Relaxed crystal structures

ZnCo4O5 (I-4), relaxed in PBE+U:
{"group": "I-4", "cell": {"a": 7.291, "c": 4.613}, "sites": [["Zn", "2a", 0, 0, 0], ["Co", "8g", 0.1997, 0.3997, -0.0007], ["O", "8g", 0.0999, 0.1997, 0.2499], ["O", "2d", 0, 0.5, 0.75]]}

ZnCo2O3 (Cc), relaxed in PBE+U:
{"group": "Cc", "cell": {"a": 9.841, "b": 5.683, "c": 6.22, "beta": 121.76}, "sites": [["Zn", "4a", 0, 0.0831, 0], ["Co", "4a", 0.3332, 0.0843, -0.0019], ["Co", "4a", 0.6659, 0.0827, -0.0026], ["O", "4a", 0.1265, 0.0827, 0.3794], ["O", "4a", 0.4605, 0.0845, 0.38], ["O", "4a", 0.7939, 0.0833, 0.3791]]}

CoFeO3 (R3c), relaxed in PBE+U:
{"group": "R3c", "cell": {"a": 4.982, "c": 13.364}, "sites": [["Fe", "6a", 0, 0, 0.355], ["Co", "6a", 0, 0, 0.1507], ["O", "18b", 0.2929, -0.0177, 0.2452]]}

CoMnO3 (R3c), relaxed in r2SCAN+U:
{"group": "R3c", "cell": {"a": 4.998, "c": 13.274}, "sites": [["Co", "6a", 0, 0, 0.285], ["Mn", "6a", 0, 0, -0.0033], ["O", "18b", 0.0481, 0.3464, 0.0655]]}
